Relaxed crystal structures

Tl3BeCl5 (I4/mcm), relaxed in r2SCAN+rVV10:
{"group": "I4/mcm", "cell": {"a": 8.389, "c": 13.374}, "sites": [["Tl", "4a", 0, 0, 0.25], ["Tl", "8h", 0.1619, 0.6619, 0], ["Be", "4b", 0, 0.5, 0.25], ["Cl", "4c", 0, 0, 0], ["Cl", "16l", 0.1388, 0.6388, 0.3387]]}

TlCl (Pm-3m), relaxed in r2SCAN+rVV10:
{"group": "Pm-3m", "cell": {"a": 3.796}, "sites": [["Tl", "1a", 0, 0, 0], ["Cl", "1b", 0.5, 0.5, 0.5]]}

TlCl2 (I41/a), relaxed in r2SCAN+rVV10:
{"group": "I4_1/a", "origin": 2, "cell": {"a": 6.977, "c": 15.068}, "sites": [["Tl", "4a", 0, 0.25, 0.125], ["Tl", "4b", 0, 0.25, 0.625], ["Cl", "16f", 0.1706, 0.0082, 0.214]]}

TlCl (Fm-3m), relaxed in r2SCAN+rVV10:
{"group": "Fm-3m", "cell": {"a": 6.366}, "sites": [["Tl", "4a", 0, 0, 0], ["Cl", "4b", 0.5, 0.5, 0.5]]}

TlCl (Cmcm), relaxed in r2SCAN+rVV10:
{"group": "Cmcm", "cell": {"a": 4.132, "b": 11.878, "c": 4.798}, "sites": [["Tl", "4c", 0, 0.3892, 0.25], ["Cl", "4c", 0, 0.1391, 0.25]]}

TlCl (Pnma), relaxed in r2SCAN+rVV10:
{"group": "Pnma", "cell": {"a": 8.045, "b": 4.742, "c": 6.207}, "sites": [["Tl", "4c", 0.0633, 0.25, 0.6995], ["Cl", "4c", 0.1828, 0.25, 0.1523]]}

TlCl (I41/amd), relaxed in r2SCAN+rVV10:
{"group": "I4_1/amd", "origin": 2, "cell": {"a": 4.44, "c": 24.201}, "sites": [["Tl", "8e", 0, 0.25, 0.0566], ["Cl", "8e", 0, 0.25, 0.1783]]}
